Relaxed structures: Pa-3 MgTe2(110) on I-42d CuInSe2(110)

2 cells of MgTe2(110) on 3 of CuInSe2(110), with [001] along [1-11]; the film is strained by +1.0% and +0.6% in the plane and −0.4% along its normal. The learned potential PET-MAD placed the film on the substrate, for up to three pairs of terminations. DFT then relaxed up to 6 Å on each side of the interface, with the rest of the substrate held and the rest of the film rigid, and the same atoms of each slab alone.

The interface (33 Cu, 33 In, 36 Mg, 66 Se and 72 Te atoms), relaxed in r2SCAN+rVV10:
240
Lattice="7.1032 0 0 -0.067 20.0671 0 0 0 57.6" pbc="T T F"
Se 2.552 0.927 6.714
Se 0.162 7.616 6.714
Se 4.876 14.305 6.714
Se 4.715 4.078 6.881
Se 2.325 10.767 6.881
Se 7.038 17.456 6.881
Cu 2.667 3.074 7.602
In 5.195 6.515 7.585
Cu 0.277 9.763 7.602
In 2.805 13.204 7.585
Cu 4.99 16.452 7.602
In 0.415 19.893 7.585
Cu 3.309 0.126 8.823
Cu 0.919 6.815 8.823
Cu 5.632 13.504 8.823
Se 1.193 4.343 8.926
Se 5.906 11.032 8.926
Se 3.516 17.721 8.926
In 5.916 3.265 9.027
In 3.526 9.954 9.027
In 1.136 16.643 9.027
Se 5.732 0.689 9.158
Se 3.342 7.378 9.158
Se 0.952 14.067 9.158
Se 2.285 0.762 10.926
Se 6.998 7.451 10.926
Se 4.608 14.14 10.926
In 2.359 3.377 11.05
Cu 4.705 6.684 11.033
In -0.031 10.066 11.05
Cu 2.314 13.372 11.033
In 4.682 16.756 11.05
Cu 7.028 20.061 11.033
Se 4.801 4.273 11.184
Se 2.411 10.962 11.184
Se 0.021 17.651 11.184
Se 5.988 0.937 12.975
Se 3.598 7.626 12.975
Se 1.207 14.315 12.975
In 3.552 0 13.098
Cu 5.908 3.345 13.098
In 1.161 6.689 13.098
Cu 3.518 10.034 13.098
In 5.875 13.378 13.098
Cu 1.128 16.723 13.098
Se 1.099 4.08 13.222
Se 5.812 10.769 13.222
Se 3.422 17.458 13.222
Se 4.65 4.08 15.02
Se 2.26 10.769 15.02
Se 6.973 17.458 15.02
In 0 0 15.144
Cu 2.357 3.345 15.144
In 4.713 6.689 15.144
Cu -0.034 10.034 15.144
In 2.323 13.378 15.144
Cu 4.68 16.723 15.144
Se 2.436 0.937 15.267
Se 0.046 7.626 15.267
Se 4.759 14.315 15.267
Se 1.241 4.282 17.066
Se 5.954 10.971 17.066
Se 3.564 17.66 17.066
Cu 3.552 0 17.189
In 5.908 3.345 17.189
Cu 1.161 6.689 17.189
In 3.518 10.034 17.189
Cu 5.875 13.378 17.189
In 1.128 16.723 17.189
Se 5.845 0.735 17.313
Se 3.455 7.424 17.313
Se 1.065 14.113 17.313
Se 2.294 0.735 19.111
Se 7.007 7.424 19.111
Se 4.617 14.113 19.111
Cu 0 0 19.235
In 2.357 3.345 19.235
Cu 4.713 6.689 19.235
In -0.034 10.034 19.235
Cu 2.323 13.378 19.235
In 4.68 16.723 19.235
Se 4.793 4.282 19.359
Se 2.403 10.971 19.359
Se 0.012 17.66 19.359
Se 5.988 0.937 21.157
Se 3.598 7.626 21.157
Se 1.207 14.315 21.157
In 3.552 0 21.281
Cu 5.908 3.345 21.281
In 1.161 6.689 21.281
Cu 3.518 10.034 21.281
In 5.875 13.378 21.281
Cu 1.128 16.723 21.281
Se 1.099 4.08 21.404
Se 5.812 10.769 21.404
Se 3.422 17.458 21.404
Se 4.625 4.056 23.218
Se 2.313 10.803 23.202
Cu 4.752 16.692 23.239
Se 7.003 17.478 23.176
In 4.628 6.657 23.336
Cu 0.032 10.024 23.284
In 2.347 13.417 23.344
In 0.02 0.019 23.354
Cu 2.31 3.367 23.373
Se 7.047 7.625 23.423
Se 2.471 0.955 23.471
Se 4.813 14.305 23.457
Se 3.588 17.651 25.074
Se 1.143 4.426 25.227
Se 6.091 10.968 25.221
Se 3.105 7.461 25.309
In 3.656 10.036 25.33
Cu 6.012 13.342 25.331
In 5.891 3.325 25.393
In 1.15 16.793 25.402
Cu 3.572 20.032 25.369
Se 1.174 14.153 25.536
Se 5.952 0.741 25.585
Cu 0.67 6.819 25.592
Cu 4.428 6.574 27.033
In 2.332 3.105 27.109
In 4.743 16.508 27.156
Cu 2.638 13.218 27.264
Se 2.682 0.601 27.432
Se 6.466 7.68 27.425
Se 4.92 13.937 27.359
Se 6.958 17.82 27.387
Cu 0.32 0.184 27.503
In 0.08 10.192 27.51
Se 2.634 10.824 27.534
Se 4.703 4.259 27.553
Te 2.386 6.889 28.898
Te 2.709 16.919 28.95
Te 1.548 14.077 29.534
Te 1.442 3.794 29.701
Te 6.927 1.401 29.775
Mg 4.236 12.893 29.771
Mg 4.365 2.723 29.911
Te 6.932 11.668 29.927
Mg 4.859 7.716 30.005
Mg 4.601 17.837 30.675
Te 0.461 7.563 30.97
Te 3.671 10.2 31.091
Te 0.167 17.679 31.065
Te 3.533 0.277 31.248
Mg 0.772 0.107 32.316
Te 5.307 4.043 32.315
Mg 0.91 10.166 32.285
Te 5.13 14.086 32.284
Mg 0.733 15.192 32.281
Te 3.738 6.299 32.424
Mg 0.962 5.178 32.469
Te 3.442 16.231 32.663
Te 5.233 10.203 33.398
Te 5.175 0.213 33.498
Te 1.687 2.638 33.695
Te 1.637 12.699 33.672
Mg 4.459 2.69 34.847
Te 0.083 6.577 34.843
Mg 4.437 7.708 34.845
Te 1.686 8.836 34.842
Mg 4.425 12.723 34.847
Te 0.05 16.61 34.843
Mg 4.404 17.742 34.845
Te 1.653 18.869 34.842
Te 0.105 2.687 35.972
Te 0.072 12.721 35.972
Te 3.647 5.196 36.201
Te 3.613 15.229 36.201
Mg 0.911 0.177 37.324
Te 3.658 1.31 37.328
Mg 0.895 5.2 37.324
Te 5.234 9.088 37.326
Mg 0.878 10.211 37.324
Te 3.624 11.343 37.328
Mg 0.862 15.234 37.324
Te 5.2 19.121 37.326
Te 5.249 5.2 38.453
Te 5.216 15.234 38.453
Te 1.691 7.709 38.681
Te 1.657 17.742 38.681
Te 0.1 1.56 39.805
Mg 4.454 2.692 39.807
Te 1.703 3.819 39.804
Mg 4.442 7.707 39.81
Te 0.066 11.594 39.805
Mg 4.421 12.725 39.807
Te 1.67 13.853 39.804
Mg 4.408 17.74 39.81
Te 0.088 7.704 40.934
Te 0.055 17.738 40.934
Te 3.664 0.179 41.163
Te 3.63 10.212 41.163
Mg 0.912 0.183 42.286
Te 5.25 4.071 42.288
Mg 0.894 5.194 42.287
Te 3.641 6.327 42.29
Mg 0.879 10.217 42.286
Te 5.217 14.104 42.288
Mg 0.861 15.228 42.287
Te 3.608 16.36 42.29
Te 5.266 0.183 43.415
Te 5.232 10.217 43.415
Te 1.708 2.692 43.643
Te 1.674 12.726 43.643
Mg 4.459 2.69 44.772
Te 0.083 6.577 44.767
Mg 4.437 7.708 44.769
Te 1.686 8.836 44.766
Mg 4.425 12.723 44.772
Te 0.05 16.61 44.767
Mg 4.404 17.742 44.769
Te 1.653 18.869 44.766
Te 0.129 2.702 45.92
Te 0.096 12.736 45.92
Te 3.672 5.194 46.054
Te 3.639 15.227 46.054
Te 5.247 9.136 47.107
Te 5.214 19.169 47.107
Te 3.577 1.27 47.185
Te 3.544 11.303 47.185
Mg 1.044 5.186 47.306
Mg 1.01 15.22 47.306
Mg 0.859 0.223 47.354
Mg 0.825 10.257 47.354
Te 5.33 5.326 48.306
Te 5.296 15.36 48.306
Te 1.56 7.778 48.82
Te 1.527 17.812 48.82
Mg 4.568 2.818 49.274
Mg 4.534 12.852 49.274
Mg 4.462 7.732 49.381
Mg 4.428 17.766 49.381
Te 0.045 1.633 49.827
Te 1.842 3.774 49.756
Te 0.012 11.667 49.827
Te 1.808 13.807 49.756
Te 6.829 7.641 50.914
Te 6.795 17.674 50.914

The strained slab of Pa-3 MgTe2(110) alone (36 Mg and 72 Te atoms), relaxed in r2SCAN+rVV10:
108
Lattice="7.1032 0 0 -0.067 20.0671 0 0 0 35.84" pbc="T T F"
Te 2.015 7.742 6.792
Te 1.981 17.775 6.792
Te 7.088 1.616 7.937
Te 1.76 3.773 7.862
Te 7.054 11.649 7.937
Te 1.727 13.807 7.862
Mg 4.394 7.696 8.304
Mg 4.36 17.73 8.304
Mg 4.353 2.594 8.427
Mg 4.32 12.627 8.427
Te 0.196 7.645 8.899
Te 0.163 17.678 8.899
Te 3.594 0.083 9.407
Te 3.561 10.116 9.407
Mg 0.769 0.215 10.399
Mg 0.955 5.161 10.353
Mg 0.736 10.248 10.399
Mg 0.922 15.195 10.353
Te 5.329 4.122 10.536
Te 5.295 14.155 10.536
Te 3.634 6.297 10.603
Te 3.601 16.331 10.603
Te 5.234 0.199 11.652
Te 5.201 10.232 11.652
Te 1.682 2.698 11.808
Te 1.648 12.732 11.808
Mg 4.458 2.704 12.961
Te 0.083 6.591 12.956
Mg 4.437 7.723 12.958
Te 1.686 8.85 12.955
Mg 4.425 12.737 12.961
Te 0.049 16.625 12.956
Mg 4.403 17.756 12.958
Te 1.652 18.884 12.955
Te 0.105 2.701 14.085
Te 0.071 12.735 14.085
Te 3.647 5.21 14.314
Te 3.613 15.243 14.314
Mg 0.911 0.192 15.438
Te 3.657 1.324 15.441
Mg 0.895 5.214 15.437
Te 5.233 9.102 15.44
Mg 0.877 10.225 15.438
Te 3.624 11.357 15.441
Mg 0.861 15.248 15.437
Te 5.2 19.135 15.44
Te 5.249 5.214 16.567
Te 5.215 15.248 16.567
Te 1.69 7.723 16.794
Te 1.657 17.756 16.794
Te 0.1 1.574 17.918
Mg 4.454 2.706 17.92
Te 1.703 3.833 17.917
Mg 4.441 7.721 17.923
Te 0.066 11.608 17.918
Mg 4.42 12.739 17.92
Te 1.669 13.867 17.917
Mg 4.408 17.754 17.923
Te 0.088 7.718 19.047
Te 0.054 17.752 19.047
Te 3.663 0.193 19.276
Te 3.63 10.226 19.276
Mg 0.912 0.198 20.399
Te 5.25 4.085 20.402
Mg 0.894 5.208 20.4
Te 3.641 6.341 20.403
Mg 0.878 10.231 20.399
Te 5.216 14.118 20.402
Mg 0.86 15.242 20.4
Te 3.607 16.374 20.403
Te 5.266 0.198 21.529
Te 5.232 10.231 21.529
Te 1.707 2.706 21.756
Te 1.674 12.74 21.756
Mg 4.458 2.704 22.885
Te 0.083 6.591 22.881
Mg 4.437 7.723 22.883
Te 1.686 8.85 22.879
Mg 4.425 12.737 22.885
Te 0.049 16.625 22.881
Mg 4.403 17.756 22.883
Te 1.652 18.884 22.879
Te 0.129 2.716 24.033
Te 0.095 12.75 24.033
Te 3.672 5.208 24.167
Te 3.638 15.241 24.167
Te 5.247 9.15 25.221
Te 5.213 19.183 25.221
Te 3.577 1.284 25.298
Te 3.543 11.318 25.298
Mg 1.043 5.2 25.419
Mg 1.01 15.234 25.419
Mg 0.858 0.237 25.467
Mg 0.825 10.271 25.467
Te 5.329 5.34 26.419
Te 5.296 15.374 26.419
Te 1.56 7.792 26.933
Te 1.526 17.826 26.933
Mg 4.567 2.832 27.388
Mg 4.534 12.866 27.388
Mg 4.461 7.746 27.494
Mg 4.428 17.78 27.494
Te 0.045 1.647 27.94
Te 1.841 3.788 27.869
Te 0.011 11.681 27.94
Te 1.808 13.821 27.869
Te 6.828 7.655 29.027
Te 6.795 17.688 29.027
